Relaxed surfaces of SrSc2O4 (Pnma)

Miller indices refer to the conventional cell with roughly a = 9.7 Å, b = 3.2 Å, c = 11.3 Å. A slab's termination, or an adsorbate's site, needn't be the most stable one. Unless it was free, the lattice is the bulk crystal's, which may come from another functional.

A (001) slab (16 O, 8 Sc and 4 Sr atoms), relaxed in r2SCAN:
28
Lattice="3.186 0 0 0 9.6966 0 0 0 25.9408" pbc="T T F"
O 2.39 0.021 7.906
O 0.797 2.841 8.621
Sr 2.39 7.455 8.551
Sc 0.797 0.759 8.879
Sc 2.39 4.017 8.977
O 0.797 5.571 9.022
O 0.797 8.506 10.041
O 2.39 1.124 10.482
O 2.39 4.203 10.944
Sc 0.797 5.598 11.37
Sc 2.39 9.004 11.41
Sr 0.797 2.392 11.838
O 2.39 6.865 11.944
O 0.797 9.522 12.696
O 0.797 4.674 13.245
O 2.39 2.016 13.997
Sr 0.797 7.24 14.103
Sc 2.39 4.156 14.531
Sc 0.797 0.75 14.57
O 2.39 9.051 14.997
O 2.39 5.972 15.459
O 0.797 3.657 15.9
O 0.797 0.722 16.919
Sc 2.39 8.866 16.964
Sc 0.797 5.608 17.062
O 0.797 7.689 17.32
Sr 2.39 2.606 17.39
O 2.39 4.869 18.035

A (100) slab (32 O, 16 Sc and 8 Sr atoms), relaxed in r2SCAN:
56
Lattice="3.186 0 0 0 11.2941 0 0 0 34.6903" pbc="T T F"
Sr 2.39 3.793 7.896
O 0.797 2.024 8.183
O 0.797 5.487 8.757
Sc 2.39 1.173 9.357
O 2.39 10.481 9.36
Sc 2.39 6.848 9.466
O 0.797 7.99 9.929
O 2.39 3.287 10.313
Sc 0.797 10.037 10.551
O 0.797 0.854 10.781
Sc 0.797 4.417 10.928
O 2.39 5.892 11.199
O 2.39 9.473 12.081
Sr 2.39 1.678 12.522
Sr 0.797 7.469 12.488
O 0.797 3.84 12.899
O 0.797 0.233 13.798
Sc 2.39 10.093 14.114
O 2.39 6.462 14.199
Sc 2.39 4.387 14.277
O 0.797 8.839 14.706
O 2.39 2.444 15.131
O 0.797 4.799 15.647
Sc 0.797 6.881 15.6
Sc 0.797 1.185 15.682
O 2.39 11.06 16.05
O 2.39 7.442 16.926
Sr 0.797 9.552 17.267
Sr 2.39 3.905 17.423
O 0.797 1.795 17.765
O 0.797 5.413 18.64
Sc 2.39 6.832 19.009
O 2.39 10.446 19.044
Sc 2.39 1.234 19.091
O 0.797 8.091 19.559
O 2.39 3.192 19.984
Sc 0.797 10.034 20.414
O 0.797 0.815 20.491
Sc 0.797 4.445 20.576
O 2.39 5.88 20.892
O 2.39 9.487 21.791
Sr 2.39 1.822 22.202
Sr 0.797 7.325 22.169
O 0.797 3.826 22.609
O 0.797 0.245 23.491
Sc 2.39 10.064 23.763
O 2.39 6.501 23.909
Sc 2.39 4.39 24.139
O 0.797 8.934 24.378
O 2.39 2.343 24.761
Sc 0.797 1.201 25.224
O 0.797 4.834 25.331
Sc 0.797 6.82 25.333
O 2.39 11.134 25.933
O 2.39 7.671 26.508
Sr 0.797 9.44 26.794

A (410) slab (96 O, 48 Sc and 24 Sr atoms), relaxed in r2SCAN:
168
Lattice="11.2941 0 0 0 16.0136 0 0 0 26.3471" pbc="T T F"
Sr 0.368 5.216 7.464
Sr 5.279 13.223 7.464
O -0.001 7.475 7.701
O 5.648 15.481 7.701
O 2.99 1.348 7.833
O 2.657 9.355 7.833
O 0.565 2.908 8.248
O 5.082 10.914 8.248
O 9.485 4.733 8.285
O 7.456 12.74 8.285
O 10.333 0.621 8.402
Sc 4.203 2.734 8.435
O 6.608 8.627 8.402
Sc 1.445 10.741 8.435
Sc 1.129 0.777 8.457
Sc 9.831 2.692 8.537
Sc 4.518 8.784 8.457
Sc 7.11 10.699 8.537
Sr 7.135 6.139 8.618
O 4.059 6.791 8.637
Sr 9.806 14.146 8.618
O 1.588 14.798 8.637
Sc 6.761 0.499 8.834
O 5.7 4.213 8.841
Sc 10.181 8.506 8.834
O 11.241 12.22 8.841
O 7.944 2.109 9.045
O 8.997 10.115 9.045
Sr 1.879 7.529 9.477
Sr 3.768 15.536 9.477
O 5.283 1.601 9.719
O 3.124 3.724 9.711
O 0.365 9.608 9.719
O 2.523 11.731 9.711
O 0.682 5.352 10.051
Sc 4.388 5.391 10.089
Sc 1.259 13.398 10.089
O 4.965 13.359 10.051
Sc 1.145 3.291 10.24
O 9.379 7.293 10.196
Sc 4.502 11.298 10.24
O 7.562 15.3 10.196
Sc 9.884 5.247 10.291
Sc 7.058 13.254 10.291
O 1.632 1.198 10.436
Sc 6.741 3.163 10.404
O 4.015 9.205 10.436
Sc 10.2 11.17 10.404
O 10.329 3.113 10.459
O 6.612 11.12 10.459
Sr 9.577 0.699 10.841
O 5.901 6.754 10.826
Sr 7.364 8.705 10.841
O 11.041 14.761 10.826
O 7.982 4.693 10.926
O 8.96 12.699 10.926
O 3.148 6.296 11.516
O 2.5 14.302 11.516
O 5.345 4.157 11.643
O 0.302 12.164 11.643
Sr 3.798 2.124 11.69
Sr 1.849 10.131 11.69
Sc 4.46 7.858 12.048
Sc 1.187 15.865 12.048
O 7.376 1.835 12.07
O 0.804 7.835 12.081
O 9.565 9.842 12.07
O 4.843 15.842 12.081
Sc 1.186 5.745 12.195
Sc 10.034 7.79 12.243
Sc 4.461 13.752 12.195
Sc 6.907 15.797 12.243
O 1.707 3.687 12.327
O 10.413 5.662 12.316
O 3.94 11.694 12.327
O 6.528 13.669 12.316
Sc 6.763 5.615 12.359
Sc 10.178 13.622 12.359
O 11.012 1.305 12.794
Sr 9.474 3.297 12.784
O 5.929 9.312 12.794
Sr 7.467 11.304 12.784
O 8.072 7.206 12.913
O 8.869 15.213 12.913
O 2.425 0.801 13.434
O 3.222 8.807 13.434
Sr 3.827 4.71 13.563
O 5.365 6.701 13.553
Sr 1.82 12.717 13.563
O 0.282 14.708 13.553
O 4.766 2.345 14.031
Sc 1.116 2.392 13.988
O 7.354 4.32 14.02
O 0.881 10.352 14.031
Sc 4.531 10.399 13.988
O 9.587 12.327 14.02
Sc 4.387 0.217 14.104
Sc 1.26 8.224 14.104
Sc 6.833 2.262 14.152
Sc 10.108 10.268 14.152
Sc 10.107 0.148 14.299
O 6.451 0.172 14.266
O 1.729 6.171 14.277
Sc 6.834 8.155 14.299
O 10.49 8.179 14.266
O 3.918 14.178 14.277
O 10.992 3.85 14.704
Sr 9.445 5.883 14.657
O 5.949 11.857 14.704
Sr 7.496 13.889 14.657
O 8.795 1.711 14.831
O 8.147 9.718 14.831
O 2.335 3.314 15.421
O 3.313 11.321 15.421
O 0.253 1.253 15.521
Sr 3.93 7.308 15.506
O 5.394 9.259 15.521
Sr 1.717 15.315 15.506
Sc 1.094 4.844 15.944
O 4.682 4.894 15.888
O 7.279 6.809 15.911
O 0.965 12.9 15.888
Sc 4.553 12.851 15.944
O 9.662 14.816 15.911
Sc 4.237 2.759 16.057
Sc 6.792 4.716 16.107
Sc 1.411 10.766 16.057
Sc 10.149 12.722 16.107
O 3.732 0.714 16.152
O 1.915 8.72 16.152
Sc 10.035 2.616 16.258
O 6.33 2.655 16.296
Sc 6.906 10.622 16.258
O 10.612 10.662 16.296
O 8.771 4.282 16.636
O 10.93 6.406 16.628
O 8.17 12.289 16.636
O 6.012 14.412 16.628
Sr 7.526 0.478 16.87
Sr 9.416 8.484 16.87
O 2.297 5.898 17.302
O 3.35 13.905 17.302
O 0.053 3.793 17.507
Sc 1.114 7.508 17.513
O 5.594 11.8 17.507
Sc 4.534 15.514 17.513
O 9.706 1.215 17.71
Sr 1.488 1.867 17.729
O 7.235 9.222 17.71
Sr 4.159 9.874 17.729
Sc 4.184 5.315 17.81
Sc 1.463 13.322 17.81
Sc 9.85 5.272 17.912
Sc 6.776 7.23 17.89
O 4.686 7.386 17.945
Sc 7.092 13.279 17.912
Sc 10.165 15.237 17.89
O 0.961 15.393 17.945
O 3.838 3.274 18.062
O 6.212 5.099 18.099
O 1.809 11.281 18.062
O 10.729 13.106 18.099
O 8.637 6.658 18.514
O 8.304 14.665 18.514
O 5.646 0.532 18.646
O 0.001 8.539 18.646
Sr 6.015 2.791 18.884
Sr 10.927 10.798 18.884

A (101) slab (32 O, 16 Sc and 8 Sr atoms), relaxed in r2SCAN with the first 27 atoms held:
56
Lattice="3.186 0 0 0 14.8856 0 0 0 30.8908" pbc="T T F"
O 0.797 9.162 12.325
O 2.39 1.994 12.646
Sc 2.39 7.855 12.72
O 2.39 11.67 13.102
O 0.797 14.326 13.071
Sr 2.39 4.581 13.41
O 0.797 6.531 13.373
Sc 0.797 1.406 13.878
Sc 2.39 13.479 14.281
Sr 0.797 10.305 14.749
O 2.39 8.355 14.785
O 2.39 0.56 15.088
O 0.797 3.216 15.057
Sc 0.797 7.031 15.439
O 0.797 12.891 15.513
O 2.39 5.724 15.834
Sc 2.39 3.66 16.436
O 2.39 10.762 16.667
Sr 0.797 0.229 17.01
O 0.797 7.923 17.406
Sc 0.797 11.984 17.462
O 2.39 2.056 17.752
O 0.797 4.261 17.764
Sc 2.39 9.218 18.054
O 2.39 13.279 18.11
Sr 2.39 6.088 18.506
O 0.797 10.44 18.848
O 0.797 10.868 8.24
Sc 2.39 11.773 9.011
O 2.39 4.55 9.403
Sr 0.797 8.848 9.742
O 0.797 1.596 10.245
Sc 0.797 5.495 10.162
O 0.797 12.807 10.241
O 2.39 10.515 10.546
O 2.39 7.098 10.573
Sc 2.39 2.832 10.657
Sr 2.39 14.683 11.092
O 0.797 4.154 11.568
Sc 0.797 11.293 11.75
Sc 0.797 2.687 19.083
O 0.797 0.555 19.679
Sc 2.39 14.196 20.037
O 2.39 8.42 20.081
O 2.39 2.976 20.439
O 0.797 5.676 20.356
O 0.797 12.821 20.648
Sr 2.39 10.882 20.725
Sc 0.797 7.424 21.253
Sc 2.39 4.808 21.813
Sr 0.797 1.742 22.05
O 2.39 14.701 22.225
O 2.39 6.832 22.317
Sc 0.797 13.171 22.636
O 0.797 3.982 22.679
O 2.39 12.014 22.898

A (100) slab (96 O, 48 Sc and 24 Sr atoms), relaxed in r2SCAN:
168
Lattice="9.558 0 0 0 11.2941 0 0 0 34.8962" pbc="T T F"
Sr 7.169 10.45 7.713
Sr 5.859 3.707 7.991
Sr 2.178 3.775 7.973
O 7.081 1.501 8.192
O 0.861 1.831 8.276
O 4.009 2.036 8.32
O 4.007 5.434 8.875
O 0.854 5.509 8.983
O 7.127 5.484 8.984
Sc 2.401 1.16 9.437
Sc 8.836 1.423 9.438
O 2.4 10.446 9.428
O 5.616 10.476 9.404
O 8.691 10.566 9.39
Sc 8.765 6.737 9.517
Sc 5.509 1.226 9.598
Sc 2.383 6.826 9.578
Sc 5.592 6.806 9.572
O 7.191 8.084 9.819
O 0.772 8.006 9.998
O 3.998 7.993 10.017
O 2.376 3.251 10.419
O 5.621 3.252 10.404
O 8.75 3.215 10.527
Sc 0.778 10.043 10.585
Sc 3.947 9.99 10.653
O 0.796 0.824 10.882
O 3.976 0.795 10.931
Sc 7.17 10.093 10.862
O 7.114 0.841 10.989
Sc 0.786 4.41 10.975
Sc 3.981 4.401 10.958
Sc 7.195 4.423 11.005
O 2.412 5.881 11.317
O 5.581 5.893 11.326
O 8.754 5.891 11.308
O 2.395 9.471 12.149
O 5.599 9.452 12.173
O 8.743 9.485 12.159
Sr 2.376 1.676 12.61
Sr 8.76 1.681 12.633
Sr 3.986 7.434 12.589
Sr 7.176 7.428 12.595
Sr 0.799 7.467 12.561
Sr 5.565 1.708 12.697
O 3.989 3.844 12.982
O 0.8 3.854 13.002
O 7.164 3.861 13.019
O 0.797 0.222 13.906
O 3.982 0.221 13.911
O 7.164 0.216 13.915
Sc 2.391 10.09 14.211
Sc 5.573 10.084 14.243
Sc 8.764 10.094 14.242
Sc 2.39 4.387 14.349
O 2.39 6.466 14.298
O 5.581 6.47 14.308
O 8.761 6.466 14.299
Sc 5.578 4.401 14.369
Sc 8.766 4.387 14.363
O 0.796 8.836 14.794
O 3.98 8.834 14.804
O 7.172 8.833 14.809
O 2.392 2.44 15.23
O 5.575 2.439 15.24
O 8.759 2.438 15.237
O 0.799 4.8 15.743
O 3.983 4.802 15.743
Sc 0.799 6.876 15.689
Sc 3.981 6.879 15.705
Sc 7.171 6.877 15.711
Sc 0.801 1.185 15.782
Sc 3.976 1.18 15.79
Sc 7.168 1.182 15.794
O 7.168 4.802 15.753
O 5.574 11.048 16.157
O 2.388 11.053 16.152
O 8.763 11.051 16.155
O 2.39 7.439 17.028
O 5.574 7.443 17.034
O 8.765 7.439 17.029
Sr 0.799 9.545 17.379
Sr 7.167 9.547 17.387
Sr 3.98 9.55 17.388
Sr 2.392 3.903 17.508
Sr 5.573 3.898 17.518
Sr 8.763 3.9 17.509
O 0.798 1.795 17.862
O 3.982 1.792 17.868
O 7.165 1.792 17.867
O 0.798 5.401 18.739
O 3.984 5.406 18.744
O 7.167 5.403 18.742
Sc 2.396 6.827 19.106
Sc 5.571 6.832 19.114
Sc 8.762 6.83 19.102
O 8.762 10.449 19.143
Sc 2.391 1.232 19.191
Sc 5.573 1.229 19.207
Sc 8.759 1.23 19.185
O 2.389 10.449 19.153
O 5.573 10.447 19.153
O 0.797 8.086 19.656
O 3.98 8.088 19.666
O 7.171 8.085 19.659
O 2.392 3.187 20.092
O 5.576 3.189 20.103
O 8.758 3.186 20.088
Sc 0.794 10.048 20.527
Sc 3.982 10.034 20.547
Sc 7.164 10.034 20.534
O 0.791 0.823 20.589
O 3.982 0.819 20.598
O 7.169 0.819 20.598
Sc 0.799 4.437 20.653
Sc 3.981 4.443 20.685
Sc 7.166 4.447 20.654
O 2.39 5.868 20.985
O 5.575 5.869 20.99
O 8.766 5.863 20.982
O 2.383 9.491 21.914
O 5.572 9.501 21.895
O 8.766 9.508 21.877
Sr 0.807 7.356 22.199
Sr 2.386 1.787 22.308
Sr 5.573 1.82 22.335
Sr 8.754 1.781 22.301
Sr 3.996 7.323 22.286
Sr 7.17 7.328 22.263
O 0.773 3.805 22.723
O 3.977 3.824 22.748
O 7.187 3.838 22.737
O 0.791 0.246 23.57
O 3.96 0.234 23.579
O 7.176 0.244 23.589
O 8.816 6.488 23.908
Sc 2.391 10.048 23.938
Sc 5.586 10.057 23.921
Sc 8.735 10.07 23.891
Sc 8.76 4.446 24.035
O 2.397 6.442 23.965
O 5.576 6.471 24.014
Sc 2.425 4.343 24.244
Sc 5.594 4.396 24.312
O 7.18 8.862 24.369
O 0.751 8.899 24.492
O 3.996 8.898 24.477
O 2.374 2.346 24.879
O 5.6 2.359 24.898
O 8.739 2.437 25.077
Sc 0.78 1.159 25.325
Sc 3.989 1.179 25.318
Sc 0.863 6.874 25.298
Sc 7.165 1.09 25.379
O 0.756 4.829 25.492
O 3.972 4.799 25.468
O 7.239 4.919 25.506
Sc 3.971 6.807 25.459
Sc 7.094 7.07 25.458
O 8.803 11.131 25.912
O 5.518 11.156 25.913
O 2.365 11.081 26.022
O 5.511 7.478 26.62
O 2.363 7.683 26.576
O 8.849 7.148 26.705
Sr 0.513 9.354 26.905
Sr 4.194 9.422 26.923
Sr 8.761 4.803 27.183
